Relaxed point defects in CdMg2TeSe2 (Cc)

Each is one defect in a periodic cell, named by the atoms that it adds and removes. Nearby atoms may have rearranged, and its site needn't be the most stable one. Unless it was free, the lattice is the bulk crystal's, which may come from another functional.

One Se vacancy (Cd8Mg16Se15Te8, charge +2), relaxed in r2SCAN+rVV10:
47
Lattice="-6.2483 -6.509 7.0773 6.2483 -6.509 -7.0773 8.7893 -6.509 7.0692" pbc="T T T"
Mg 8.784 -9.664 -3.563
Cd 5.072 -7.741 -3.518
Te 3.802 -5.373 -2.682
Se 3.793 -9.858 -2.591
Se 7.564 -7.602 -2.61
Mg 11.339 -9.928 -0.188
Mg 0.085 -3.421 -0.063
Cd 0.008 -11.868 0.04
Mg 3.934 -9.96 -0.037
Mg 7.44 -7.598 -0.042
Cd 3.744 -5.285 0.107
Cd 7.634 -11.803 0.177
Se 2.562 -11.97 0.801
Te 2.469 -7.741 0.753
Se 10.141 -11.909 0.934
Se 6.275 -9.657 0.922
Se 2.443 -3.151 0.938
Se 6.264 -5.534 0.951
Mg -1.895 -9.559 3.149
Mg 2.7 -12.448 3.237
Cd 2.852 -7.192 3.375
Mg -1.412 -5.419 3.423
Mg 9.929 -11.95 3.498
Mg 6.428 -9.594 3.468
Mg 6.157 -5.47 3.531
Mg 10.228 -16.04 3.569
Cd 6.28 -14.17 3.623
Se 4.956 -16.377 4.346
Se 8.818 -14.067 4.41
Te 5.012 -11.777 4.42
Se 8.781 -9.868 4.444
Se -2.498 -7.516 4.424
Se 5.132 -7.612 4.497
Te 1.164 -5.352 4.454
Mg 8.619 -14.046 6.961
Mg -2.645 -7.646 6.966
Mg 4.88 -7.544 7.054
Cd 5.066 -11.858 7.222
Se 7.485 -16.174 7.81
Te 3.794 -14.22 7.917
Mg 1.391 -9.964 7.878
Te -0.011 -7.661 7.871
Te 7.515 -7.692 7.868
Se 7.604 -11.938 7.963
Se 3.853 -9.649 8.069
Cd 3.727 -14.156 10.718
Te 2.523 -11.756 11.4

One Se vacancy (Cd8Mg16Se15Te8, charge -2), relaxed in r2SCAN+rVV10:
47
Lattice="-6.2483 -6.509 7.0773 6.2483 -6.509 -7.0773 8.7893 -6.509 7.0692" pbc="T T T"
Mg 8.818 -9.614 -3.567
Cd 5.072 -7.676 -3.634
Se 3.73 -9.813 -2.769
Te 3.74 -5.332 -2.71
Se 7.511 -7.652 -2.543
Mg 3.624 -9.864 -0.177
Mg 11.44 -9.964 0.004
Mg 7.313 -7.658 0.003
Mg 0.009 -3.346 0.013
Cd 7.497 -11.892 0.093
Cd 3.829 -5.22 0.105
Cd 1.225 -11.241 0.215
Te 2.497 -7.556 0.804
Se 10.058 -11.975 0.909
Se 6.072 -9.752 0.892
Se 6.38 -5.434 0.923
Se 2.421 -3.168 0.951
Mg 2.358 -12.324 2.976
Mg 10.077 -16.169 3.451
Mg 9.9 -11.954 3.496
Mg 6.299 -9.68 3.489
Mg -1.19 -9.529 3.538
Mg -1.432 -5.489 3.505
Mg 6.196 -5.456 3.505
Cd 6.306 -14.254 3.578
Cd 2.519 -7.831 3.598
Te 4.897 -11.926 4.308
Se 1.266 -10.073 4.29
Se 8.828 -14.11 4.442
Se 5.068 -7.607 4.428
Te 1.237 -5.416 4.362
Se 4.978 -16.414 4.478
Se 8.7 -9.89 4.453
Se -2.487 -7.535 4.685
Mg 1.387 -9.961 6.891
Mg 8.634 -14.116 7.036
Mg 5.053 -7.557 7.031
Cd 5.008 -11.851 7.117
Mg -2.939 -7.304 7.496
Te 7.725 -7.393 7.764
Se 3.761 -9.617 7.926
Te -0.071 -7.768 7.859
Se 7.561 -16.197 8.026
Te 3.736 -14.249 7.952
Se 7.541 -11.951 7.981
Cd 3.821 -14.186 10.773
Te 2.529 -11.841 11.584

One Se vacancy (Cd8Mg16Se15Te8, charge -1, atomic moments summing to 0.3 μB), relaxed in r2SCAN+rVV10:
47
Lattice="-6.2483 -6.509 7.0773 6.2483 -6.509 -7.0773 8.7893 -6.509 7.0692" pbc="T T T"
Mg 8.841 -9.623 -3.567
Cd 5.038 -7.705 -3.558
Se 3.707 -9.846 -2.684
Te 3.74 -5.333 -2.686
Se 7.546 -7.603 -2.621
Mg 3.606 -9.927 -0.087
Mg 7.331 -7.634 -0.054
Mg 11.473 -9.979 0.001
Mg 0.008 -3.357 -0.004
Cd 7.519 -11.848 0.081
Cd 3.85 -5.251 0.12
Cd 1.115 -11.58 0.32
Te 2.48 -7.587 0.819
Se 10.065 -11.965 0.913
Se 6.084 -9.718 0.865
Se 2.426 -3.17 0.94
Se 6.395 -5.44 0.952
Mg 2.293 -12.102 3.121
Mg 10.084 -16.146 3.463
Mg 9.899 -11.946 3.497
Mg 6.313 -9.65 3.457
Mg -1.181 -9.563 3.494
Mg -1.432 -5.464 3.47
Mg 6.237 -5.452 3.547
Cd 6.299 -14.252 3.588
Cd 2.548 -7.769 3.615
Te 4.885 -11.9 4.257
Se 8.817 -14.097 4.441
Se 1.251 -9.984 4.352
Se 8.698 -9.879 4.446
Se 5.091 -7.597 4.443
Te 1.224 -5.385 4.354
Se 4.996 -16.413 4.478
Se -2.484 -7.558 4.574
Mg 8.617 -14.108 7.035
Mg 1.358 -9.93 6.953
Mg 5.036 -7.548 7.036
Cd 4.965 -11.842 7.087
Mg -2.862 -7.435 7.223
Te 7.713 -7.423 7.826
Te 3.746 -14.256 7.909
Se 7.506 -11.943 7.949
Se 3.75 -9.612 7.941
Te -0.09 -7.705 7.862
Se 7.624 -16.255 7.993
Cd 3.789 -14.187 10.721
Te 2.588 -11.837 11.649

One Te vacancy (Cd8Mg16Se16Te7, charge +2), relaxed in r2SCAN+rVV10:
47
Lattice="-6.2483 -6.509 7.0773 6.2483 -6.509 -7.0773 8.7893 -6.509 7.0692" pbc="T T T"
Mg 8.924 -9.585 -3.551
Cd 5.115 -7.749 -3.465
Te 3.71 -5.417 -2.732
Se 3.712 -9.859 -2.639
Se 7.607 -7.584 -2.642
Mg 4.112 -10.326 -0.206
Mg 7.445 -7.589 -0.1
Cd 4.102 -4.769 -0.114
Cd 0.025 -11.824 0.019
Mg 11.358 -9.96 -0.026
Cd 7.573 -11.807 0.064
Se 10.074 -11.971 0.898
Se 2.534 -11.898 0.926
Se 6.245 -9.622 0.905
Se 6.348 -5.484 0.933
Se 2.43 -3.121 0.95
Mg 10.104 -16.144 3.477
Cd 6.341 -14.241 3.541
Mg 2.44 -11.965 3.493
Mg 9.852 -11.929 3.456
Mg -1.206 -9.61 3.504
Mg 6.354 -9.626 3.495
Mg -1.444 -5.476 3.456
Mg 6.127 -5.428 3.502
Cd 2.496 -7.717 4.179
Te 1.214 -5.312 4.305
Se 8.871 -14.1 4.435
Te 5.049 -11.884 4.365
Se 8.736 -9.862 4.425
Se 5.069 -7.59 4.435
Se 5.031 -16.367 4.471
Se 1.192 -9.929 4.457
Se -2.453 -7.594 4.484
Mg 8.087 -14.065 6.809
Mg 8.864 -9.911 6.975
Mg 4.956 -7.573 7.031
Mg -2.686 -7.549 7.046
Mg 1.39 -9.963 7.065
Cd 5.038 -11.775 7.159
Te -0.016 -7.687 7.84
Te 3.804 -14.183 7.894
Te 7.558 -7.668 7.907
Se 7.522 -16.188 8.001
Se 7.597 -11.912 7.98
Se 3.753 -9.621 7.981
Cd 3.827 -14.237 10.679
Te 2.513 -11.875 11.403

One Te vacancy (Cd8Mg16Se16Te7, charge -2), relaxed in r2SCAN+rVV10:
47
Lattice="-6.2483 -6.509 7.0773 6.2483 -6.509 -7.0773 8.7893 -6.509 7.0692" pbc="T T T"
Mg 8.814 -9.666 -3.588
Cd 4.985 -7.629 -3.397
Se 7.554 -7.624 -2.597
Te 3.751 -5.253 -2.615
Se 3.709 -9.786 -2.4
Cd 7.667 -11.861 -0.178
Mg 7.31 -7.554 -0.019
Mg 0.122 -3.369 0.013
Cd 0.012 -11.762 0.134
Mg 0.306 -7.248 0.068
Cd 2.797 -5.848 0.238
Mg 3.762 -9.807 0.31
Se 6.019 -5.521 0.844
Se 2.54 -12.014 0.945
Se 10.163 -11.886 0.85
Se 6.326 -9.761 0.859
Se 2.488 -3.089 0.924
Cd 2.856 -8.264 2.485
Mg 9.988 -11.923 3.44
Mg 6.086 -5.475 3.406
Mg 10.156 -16.089 3.53
Mg 2.333 -11.956 3.519
Mg -1.079 -9.574 3.52
Mg 6.389 -9.589 3.462
Mg -1.29 -5.321 3.605
Cd 6.375 -14.211 3.657
Te 1.429 -5.618 4.114
Te 5.014 -11.849 4.374
Se 5.035 -7.609 4.353
Se 5.014 -16.363 4.463
Se 8.911 -14.042 4.499
Se 8.771 -9.87 4.468
Se 1.286 -9.835 4.457
Se -2.407 -7.52 4.46
Mg 4.829 -7.594 6.912
Mg 5.272 -16.344 7.044
Mg 1.197 -10.044 7.03
Mg -2.578 -7.591 7.037
Cd 5.043 -11.775 7.181
Te 3.751 -14.171 7.924
Te 0.07 -7.642 7.922
Te 7.454 -7.645 7.922
Se 7.713 -15.937 7.972
Se 3.659 -9.648 8.009
Se 7.538 -11.84 8.07
Cd 3.843 -14.196 10.74
Te 2.486 -11.823 11.45

One Te vacancy (Cd8Mg16Se16Te7, charge -1, atomic moments summing to 0.4 μB), relaxed in r2SCAN+rVV10:
47
Lattice="-6.2483 -6.509 7.0773 6.2483 -6.509 -7.0773 8.7893 -6.509 7.0692" pbc="T T T"
Mg 8.82 -9.663 -3.589
Cd 4.985 -7.662 -3.424
Se 7.551 -7.613 -2.631
Te 3.719 -5.325 -2.54
Se 3.7 -9.804 -2.425
Cd 7.618 -11.859 -0.095
Mg 7.342 -7.55 -0.052
Mg 0.102 -3.342 0.003
Cd 0.016 -11.768 0.116
Mg 0.229 -7.361 0.103
Mg 3.751 -9.796 0.252
Cd 3.145 -5.871 0.328
Se 6.073 -5.491 0.814
Se 2.549 -11.982 0.931
Se 10.135 -11.898 0.869
Se 6.275 -9.708 0.861
Se 2.486 -3.176 0.915
Cd 2.725 -7.936 2.563
Mg 6.107 -5.458 3.387
Mg 10.15 -16.091 3.51
Mg 2.35 -11.953 3.504
Mg 9.96 -11.926 3.459
Mg 6.384 -9.587 3.46
Mg -1.116 -9.609 3.569
Mg -1.311 -5.359 3.611
Cd 6.387 -14.224 3.685
Te 1.401 -5.587 4.181
Se 4.982 -7.598 4.279
Te 5.026 -11.853 4.366
Se 1.315 -9.78 4.36
Se 5.01 -16.375 4.456
Se 8.759 -9.861 4.464
Se -2.421 -7.546 4.481
Se 8.931 -14.053 4.553
Mg 4.798 -7.584 6.873
Mg 5.236 -16.365 7.036
Mg 1.258 -9.998 6.964
Mg -2.592 -7.617 7.059
Cd 5.092 -11.795 7.168
Te 3.763 -14.167 7.917
Te 0.061 -7.672 7.945
Te 7.429 -7.629 7.898
Se 7.666 -15.993 8.016
Se 3.691 -9.66 7.981
Se 7.609 -11.873 8.068
Cd 3.838 -14.195 10.731
Te 2.488 -11.823 11.439

One Mg vacancy (Cd8Mg15Se16Te8, charge -2), loosely relaxed in r2SCAN+rVV10:
47
Lattice="-6.2483 -6.509 7.0773 6.2483 -6.509 -7.0773 8.7893 -6.509 7.0692" pbc="T T T"
Mg 8.813 -9.603 -3.579
Cd 4.972 -7.822 -3.418
Te 3.755 -5.346 -2.695
Se 3.666 -9.893 -2.578
Se 7.542 -7.584 -2.614
Mg 11.378 -9.921 -0.039
Mg 0.021 -7.592 -0.015
Mg 7.346 -7.628 -0.023
Mg 0.1 -3.405 -0.009
Cd 0.142 -11.811 0.141
Cd 7.5 -11.695 0.121
Cd 3.67 -5.432 0.143
Te 2.638 -7.912 0.717
Se 10.081 -11.948 0.896
Se 2.606 -11.846 0.918
Se 6.189 -9.626 0.94
Se 6.286 -5.432 0.893
Se 2.497 -3.135 0.911
Mg 2.341 -11.971 3.413
Mg 6.392 -9.592 3.439
Cd 2.534 -7.715 3.45
Mg 10.176 -16.121 3.479
Mg 9.928 -11.959 3.476
Mg -1.164 -9.594 3.501
Mg 6.127 -5.453 3.459
Mg -1.413 -5.363 3.508
Cd 6.31 -14.205 3.619
Se 4.976 -16.379 4.449
Se 8.841 -14.095 4.442
Te 4.995 -11.839 4.367
Se 1.226 -9.868 4.442
Se 5.058 -7.586 4.431
Te 1.254 -5.37 4.371
Se 8.767 -9.882 4.471
Se -2.435 -7.565 4.468
Mg 1.319 -9.926 7.015
Mg 4.887 -7.582 6.991
Mg -2.664 -7.469 7.067
Cd 5.114 -11.802 7.153
Te 3.774 -14.166 7.906
Te 0.009 -7.653 7.9
Te 7.513 -7.66 7.9
Se 7.512 -16.15 7.979
Se 7.641 -11.97 7.988
Se 3.722 -9.66 7.96
Cd 3.826 -14.208 10.716
Te 2.493 -11.84 11.453

One Mg vacancy (Cd8Mg15Se16Te8, charge -1, atomic moments summing to 0.6 μB), relaxed in r2SCAN+rVV10:
47
Lattice="-6.2483 -6.509 7.0773 6.2483 -6.509 -7.0773 8.7893 -6.509 7.0692" pbc="T T T"
Mg 8.833 -9.604 -3.592
Cd 4.999 -7.758 -3.424
Te 3.739 -5.331 -2.709
Se 7.554 -7.588 -2.63
Se 3.662 -9.811 -2.547
Mg 11.376 -9.92 -0.044
Mg 7.364 -7.596 -0.044
Mg 0.083 -3.419 -0.012
Cd 7.469 -11.712 0.101
Cd 3.724 -5.398 0.107
Cd 0.145 -11.833 0.16
Te 2.641 -7.91 0.743
Se 10.049 -11.932 0.887
Se 2.622 -11.842 0.899
Se 6.172 -9.594 0.912
Se 6.296 -5.429 0.899
Se 2.487 -3.159 0.899
Mg 2.364 -11.98 3.397
Mg 6.395 -9.604 3.436
Mg 10.145 -16.119 3.484
Mg 9.905 -11.947 3.467
Mg -1.171 -9.574 3.504
Mg 6.14 -5.438 3.467
Cd 6.298 -14.203 3.611
Cd 2.598 -7.783 3.564
Mg -1.428 -5.36 3.551
Te 1.27 -5.398 4.324
Se 4.979 -16.376 4.447
Se 8.834 -14.089 4.427
Te 4.998 -11.835 4.368
Se 1.222 -9.893 4.432
Se 5.096 -7.588 4.446
Se 8.759 -9.877 4.471
Se -2.444 -7.556 4.472
Mg 8.747 -14.134 7.006
Mg 1.331 -9.925 7.016
Mg 4.859 -7.578 7.014
Mg -2.671 -7.487 7.063
Cd 5.126 -11.814 7.154
Te 3.774 -14.171 7.908
Te 0.003 -7.657 7.889
Te 7.493 -7.673 7.905
Se 7.516 -16.172 7.987
Se 7.652 -11.991 8.02
Se 3.729 -9.677 7.969
Cd 3.818 -14.207 10.716
Te 2.498 -11.844 11.474

One Cd vacancy (Cd7Mg16Se16Te8, charge -2), loosely relaxed in r2SCAN+rVV10:
47
Lattice="-6.2483 -6.509 7.0773 6.2483 -6.509 -7.0773 8.7893 -6.509 7.0692" pbc="T T T"
Mg 8.847 -9.594 -3.59
Cd 5.015 -7.756 -3.627
Se 7.547 -7.578 -2.651
Te 3.756 -5.365 -2.704
Se 3.714 -9.871 -2.635
Mg 7.388 -7.576 -0.086
Mg 3.811 -10.009 -0.027
Mg 11.465 -9.938 -0.004
Cd 7.568 -11.822 0.099
Cd 3.779 -5.3 0.086
Se 2.491 -11.952 0.839
Te 2.498 -7.684 0.82
Se 10.094 -11.967 0.91
Se 6.231 -9.653 0.908
Se 6.328 -5.441 0.915
Se 2.46 -3.142 0.908
Mg 2.352 -11.957 3.343
Mg -1.187 -9.607 3.383
Mg 10.052 -16.227 3.538
Mg 9.916 -11.951 3.488
Mg 6.371 -9.604 3.504
Mg -1.411 -5.457 3.484
Mg 6.27 -5.438 3.516
Cd 6.315 -14.236 3.641
Cd 2.558 -7.742 3.618
Te 4.98 -11.855 4.363
Se 1.213 -9.891 4.441
Se 8.756 -9.869 4.449
Se -2.454 -7.604 4.441
Te 1.241 -5.352 4.368
Se 4.978 -16.399 4.457
Se 8.845 -14.094 4.453
Se 5.081 -7.578 4.452
Mg 8.604 -14.165 7.048
Mg 1.378 -9.939 7.017
Mg -2.664 -7.513 7.029
Mg 8.788 -9.821 7.067
Mg 5.037 -7.603 7.067
Cd 5.065 -11.835 7.178
Te 7.655 -7.456 7.806
Se 7.565 -16.258 7.941
Te 3.754 -14.212 7.927
Te 0.002 -7.696 7.906
Se 7.606 -11.945 7.979
Se 3.757 -9.655 8.002
Cd 3.734 -14.076 10.754
Te 2.496 -11.824 11.724

One Cd vacancy (Cd7Mg16Se16Te8, charge -1, atomic moments summing to 0.6 μB), relaxed in r2SCAN+rVV10:
47
Lattice="-6.2483 -6.509 7.0773 6.2483 -6.509 -7.0773 8.7893 -6.509 7.0692" pbc="T T T"
Mg 8.847 -9.601 -3.602
Cd 5.068 -7.645 -3.628
Se 3.759 -9.817 -2.688
Se 7.569 -7.558 -2.67
Te 3.755 -5.334 -2.699
Mg 3.84 -9.988 -0.058
Mg 7.371 -7.561 -0.087
Mg 11.443 -9.914 0.025
Mg 0.045 -3.324 -0.036
Cd 7.571 -11.821 0.091
Cd 3.806 -5.301 0.114
Se 2.48 -11.935 0.766
Te 2.505 -7.683 0.809
Se 10.094 -11.961 0.919
Se 6.24 -9.648 0.895
Se 2.477 -3.129 0.892
Se 6.348 -5.433 0.979
Mg 2.352 -11.935 3.289
Mg -1.157 -9.608 3.356
Mg 9.913 -11.987 3.488
Mg 6.351 -9.622 3.484
Mg -1.393 -5.443 3.465
Cd 6.293 -14.233 3.633
Cd 2.521 -7.753 3.603
Mg 6.138 -5.475 3.576
Mg 10.071 -16.206 3.659
Te 4.96 -11.859 4.357
Se 1.211 -9.909 4.446
Se 8.736 -9.912 4.439
Se -2.425 -7.6 4.423
Te 1.245 -5.351 4.36
Se 4.965 -16.386 4.488
Se 8.819 -14.107 4.474
Se 5.036 -7.631 4.477
Mg 1.389 -9.937 7.032
Mg -2.629 -7.508 7.018
Mg 8.604 -14.135 7.064
Mg 4.967 -7.613 7.077
Cd 5.065 -11.815 7.162
Te 7.664 -7.408 7.687
Se 7.576 -16.264 7.9
Te 3.738 -14.172 7.948
Te 0.016 -7.695 7.907
Se 7.602 -11.909 7.967
Se 3.751 -9.685 8.105
Cd 3.797 -14.212 10.766
Te 2.451 -11.976 11.804

One interstitial Se atom (Cd8Mg16Se17Te8, charge -2), loosely relaxed in r2SCAN+rVV10:
49
Lattice="-6.2483 -6.509 7.0773 6.2483 -6.509 -7.0773 8.7893 -6.509 7.0692" pbc="T T T"
Cd 5.095 -7.727 -3.435
Se 7.686 -7.705 -2.823
Te 3.754 -5.366 -2.659
Se 3.713 -9.886 -2.637
Mg 7.694 -7.847 -0.264
Cd 7.812 -11.513 -0.071
Mg 3.81 -10.007 -0.061
Cd 0.132 -11.92 0.089
Cd 3.809 -5.285 0.152
Se 1.882 -3.104 0.556
Se 6.191 -9.623 0.804
Se 6.708 -5.859 0.753
Se 2.64 -12.078 0.934
Te 2.532 -7.703 0.856
Se 10.185 -11.866 1.008
Mg 2.766 -3.132 3.066
Mg 6.012 -5.202 3.249
Mg 6.236 -9.493 3.368
Mg 10.104 -16.102 3.502
Mg 2.366 -11.931 3.505
Mg -1.352 -5.469 3.515
Cd 6.266 -14.245 3.592
Mg 9.879 -11.927 3.551
Mg -1.115 -9.599 3.632
Cd 2.503 -7.742 3.672
Te 1.332 -5.241 4.226
Se 8.591 -9.839 4.312
Te 4.994 -11.794 4.383
Se 5.052 -7.438 4.401
Se 8.838 -14.076 4.49
Se 1.238 -9.883 4.606
Se -2.398 -7.583 4.584
Se 5.076 -16.298 4.842
Mg 8.378 -9.901 6.867
Mg 4.725 -7.525 6.968
Mg 8.694 -14.047 7.055
Cd 4.874 -11.827 7.189
Mg -2.477 -7.882 7.221
Mg 5.416 -16.446 7.293
Mg 1.089 -9.945 7.276
Te 0.306 -7.252 7.847
Te 7.306 -7.591 7.921
Se 7.433 -12.003 8.002
Se 3.641 -9.622 8.008
Se 7.787 -16.19 8.143
Te 3.915 -14.29 8.058
Se -1.374 -9.917 8.706
Cd 3.827 -14.174 10.859
Te 2.437 -11.813 11.453

One interstitial Se atom (Cd8Mg16Se17Te8, charge -1, atomic moments summing to 0.6 μB), loosely relaxed in r2SCAN+rVV10:
49
Lattice="-6.2483 -6.509 7.0773 6.2483 -6.509 -7.0773 8.7893 -6.509 7.0692" pbc="T T T"
Cd 5.139 -7.753 -3.53
Se 3.74 -9.868 -2.65
Se 7.654 -7.614 -2.658
Te 3.769 -5.403 -2.716
Mg 3.842 -9.933 -0.078
Mg 7.673 -7.786 -0.131
Cd 7.735 -11.599 0.001
Cd 4.178 -5.737 0.008
Cd 0.157 -11.912 0.119
Se 6.213 -9.616 0.859
Te 2.475 -7.728 0.872
Se 6.743 -5.726 0.922
Se 1.624 -2.485 0.925
Se 2.669 -11.936 0.956
Se 10.17 -11.88 0.956
Mg 2.727 -3.068 3.263
Mg 6.295 -9.546 3.424
Mg 6.061 -5.313 3.388
Mg 10.128 -16.126 3.5
Mg 9.906 -11.972 3.505
Mg 2.388 -11.923 3.516
Mg -1.347 -5.457 3.52
Cd 6.325 -14.206 3.614
Mg -1.137 -9.606 3.601
Cd 2.505 -7.719 3.679
Se 8.68 -9.876 4.324
Te 1.315 -5.253 4.288
Te 5.016 -11.812 4.398
Se 5.054 -7.506 4.409
Se 8.863 -14.098 4.48
Se 5.07 -16.311 4.643
Se 1.227 -9.874 4.566
Se -2.397 -7.579 4.558
Mg 8.469 -9.975 6.853
Mg 8.659 -14.087 7.033
Mg 4.71 -7.551 6.964
Mg 5.37 -16.474 7.15
Cd 4.945 -11.821 7.192
Mg 1.182 -9.905 7.176
Mg -2.541 -7.698 7.162
Te 7.301 -7.608 7.847
Te 0.231 -7.381 7.905
Te 3.948 -14.293 8.01
Se 7.491 -12.015 8.007
Se 3.67 -9.646 8.007
Se 7.711 -16.209 8.099
Se -1.934 -9.997 8.341
Cd 3.852 -14.186 10.812
Te 2.486 -11.838 11.476

One interstitial Te atom (Cd8Mg16Se16Te9, charge -2), loosely relaxed in r2SCAN+rVV10:
49
Lattice="-6.2483 -6.509 7.0773 6.2483 -6.509 -7.0773 8.7893 -6.509 7.0692" pbc="T T T"
Cd 5.081 -7.77 -3.432
Se 7.669 -7.694 -2.776
Te 3.657 -5.406 -2.745
Se 3.713 -9.906 -2.625
Mg 7.738 -7.784 -0.213
Mg 3.783 -9.989 -0.063
Cd 2.919 -5.19 -0.065
Cd 7.634 -11.485 -0.04
Cd 0.259 -11.933 0.189
Se 1.66 -2.93 0.654
Te 6.49 -13.789 0.84
Se 6.133 -9.493 0.814
Se 10.058 -11.886 0.909
Te 2.387 -7.767 0.857
Se 2.74 -12.073 1.026
Mg 2.805 -3.132 3.119
Mg 6.198 -5.31 3.277
Mg 9.804 -11.96 3.448
Mg 6.221 -9.53 3.378
Mg 10.102 -16.107 3.521
Mg -1.371 -5.493 3.508
Cd 6.268 -14.204 3.634
Mg 2.387 -11.928 3.578
Mg -1.139 -9.635 3.679
Cd 2.487 -7.696 3.667
Te 1.298 -5.227 4.245
Se 8.579 -9.866 4.31
Se 5.053 -7.456 4.365
Se 8.821 -14.088 4.508
Te 4.995 -11.797 4.482
Se 1.244 -9.864 4.615
Se -2.4 -7.605 4.599
Se 5.128 -16.35 4.715
Mg 8.2 -9.879 6.849
Mg 4.745 -7.477 6.92
Mg 8.558 -14.115 7.071
Mg 5.48 -16.639 7.184
Mg -2.516 -7.887 7.214
Cd 4.749 -11.907 7.31
Mg 1.261 -9.907 7.261
Te 7.273 -7.503 7.939
Te 4.053 -14.505 8.006
Se 7.389 -12.018 8.006
Se 3.78 -9.537 8.033
Se 7.764 -16.275 8.183
Se 1.307 -12.261 8.175
Te -1.405 -10.321 8.371
Cd 3.842 -14.217 10.778
Te 2.567 -11.851 11.583

One interstitial Te atom (Cd8Mg16Se16Te9, charge -1, atomic moments summing to 0.6 μB), loosely relaxed in r2SCAN+rVV10:
49
Lattice="-6.2483 -6.509 7.0773 6.2483 -6.509 -7.0773 8.7893 -6.509 7.0692" pbc="T T T"
Cd 5.093 -7.786 -3.444
Se 7.671 -7.699 -2.769
Te 3.652 -5.431 -2.78
Se 3.721 -9.911 -2.629
Mg 7.617 -7.738 -0.229
Mg 3.796 -10.002 -0.07
Cd 2.856 -5.34 -0.125
Cd 7.576 -11.551 -0.019
Mg 11.548 -9.996 0.118
Cd 0.213 -11.865 0.227
Se 1.846 -2.954 0.748
Se 6.14 -9.511 0.837
Se 10.024 -11.873 0.898
Te 2.322 -7.858 0.871
Se 2.713 -12.066 1.001
Te 4.898 -4.106 1.197
Mg 2.852 -3.187 3.213
Mg 9.806 -11.957 3.435
Mg 6.275 -9.514 3.404
Mg 10.117 -16.094 3.517
Mg 2.395 -11.95 3.55
Mg -1.363 -5.485 3.503
Mg 6.176 -5.318 3.462
Cd 6.29 -14.171 3.641
Mg -1.16 -9.647 3.664
Cd 2.495 -7.713 3.67
Se 8.637 -9.849 4.341
Te 1.297 -5.262 4.272
Te 5.008 -11.776 4.431
Se 5.051 -7.482 4.396
Se 8.824 -14.082 4.496
Se 1.235 -9.892 4.574
Se -2.408 -7.601 4.56
Se 5.084 -16.289 4.689
Mg 8.359 -9.875 6.882
Mg 8.519 -14.158 7.049
Mg 4.805 -7.452 6.953
Mg -2.507 -7.826 7.146
Cd 4.919 -11.81 7.238
Mg 1.358 -9.857 7.174
Te 7.352 -7.54 7.923
Te 0.182 -7.378 7.921
Te 3.933 -14.306 8.006
Se 7.48 -12.002 7.999
Se 3.808 -9.528 8.024
Se 7.617 -16.26 8.165
Se 1.185 -12.189 8.225
Cd 3.828 -14.172 10.809
Te 2.563 -11.804 11.624

Se in place of one Mg atom (Cd8Mg15Se17Te8, charge +2), relaxed in r2SCAN+rVV10:
48
Lattice="-6.2483 -6.509 7.0773 6.2483 -6.509 -7.0773 8.7893 -6.509 7.0692" pbc="T T T"
Mg 8.901 -9.607 -3.596
Cd 5.108 -7.584 -3.464
Se 3.721 -9.788 -2.701
Se 7.61 -7.582 -2.668
Te 3.68 -5.331 -2.717
Mg 7.418 -7.49 -0.124
Mg 0.094 -3.464 -0.057
Cd 7.576 -11.889 -0.009
Se 3.83 -9.944 -0.036
Mg 11.327 -9.928 -0.05
Cd 3.905 -5.194 0.023
Se 10.06 -11.954 0.89
Se 2.452 -11.926 0.903
Se 6.312 -9.628 0.907
Te 2.559 -7.768 0.875
Se 6.342 -5.433 0.929
Se 2.47 -3.156 0.907
Mg 10.036 -16.099 3.45
Mg 9.844 -11.946 3.442
Mg -1.189 -9.589 3.524
Mg -1.375 -5.486 3.468
Mg 6.151 -5.422 3.492
Cd 6.311 -14.238 3.631
Mg 2.406 -11.915 3.559
Mg 6.364 -9.591 3.567
Cd 2.594 -7.791 3.807
Te 1.267 -5.369 4.27
Se 8.84 -14.085 4.444
Te 5.024 -11.852 4.354
Se 8.741 -9.879 4.449
Se 5.001 -16.381 4.459
Se 1.186 -9.89 4.484
Se -2.463 -7.565 4.452
Se 5.112 -7.561 4.472
Mg 8.567 -14.153 6.96
Mg -2.592 -7.612 6.988
Mg 4.91 -7.575 7.04
Cd 8.643 -18.306 7.109
Mg 1.381 -9.918 7.064
Cd 5.075 -11.845 7.154
Te 3.736 -14.196 7.911
Te -0.004 -7.674 7.913
Te 7.548 -7.721 7.918
Se 7.452 -16.16 8.023
Se 7.624 -11.997 7.979
Se 3.778 -9.669 7.971
Cd 3.808 -14.249 10.698
Te 2.535 -11.861 11.431

Se in place of one Mg atom (Cd8Mg15Se17Te8, charge -2), loosely relaxed in r2SCAN+rVV10:
48
Lattice="-6.2483 -6.509 7.0773 6.2483 -6.509 -7.0773 8.7893 -6.509 7.0692" pbc="T T T"
Mg 8.831 -9.586 -3.599
Cd 4.965 -7.795 -3.444
Te 3.674 -5.359 -2.752
Se 7.537 -7.57 -2.689
Se 3.643 -9.896 -2.65
Cd 7.37 -11.806 -0.115
Mg 11.309 -9.907 -0.06
Se 5.509 -9.76 -0.108
Mg 7.215 -7.737 -0.11
Cd 0.022 -11.84 0.122
Cd 3.611 -5.444 0.085
Mg 0.142 -3.406 0.118
Te 2.518 -7.908 0.642
Se 9.989 -11.926 0.844
Se 6.219 -5.515 0.85
Se 2.496 -11.841 0.857
Se 2.542 -3.119 0.91
Se 7.175 -9.632 1.698
Mg 2.266 -11.953 3.348
Mg 9.82 -11.909 3.419
Cd 2.477 -7.818 3.369
Mg 6.078 -5.478 3.418
Mg 10.093 -16.115 3.492
Mg -1.238 -9.603 3.475
Mg -1.423 -5.388 3.468
Cd 6.27 -14.185 3.594
Mg 6.336 -9.565 4.025
Te 1.281 -5.417 4.171
Se 4.973 -16.376 4.423
Se 8.785 -14.063 4.414
Te 4.889 -11.863 4.373
Se 1.146 -9.892 4.43
Se -2.476 -7.555 4.431
Se 4.922 -7.52 4.502
Se 8.848 -9.853 4.64
Mg 8.693 -14.091 7.022
Mg 1.252 -9.984 7.008
Mg -2.719 -7.441 7.02
Mg 4.787 -7.555 7.053
Cd 5.058 -11.778 7.167
Te 3.75 -14.11 7.839
Te -0.057 -7.684 7.874
Te 7.434 -7.694 7.881
Se 7.44 -16.157 7.959
Se 7.581 -11.952 7.961
Se 3.64 -9.658 7.973
Cd 3.783 -14.195 10.646
Te 2.431 -11.852 11.432
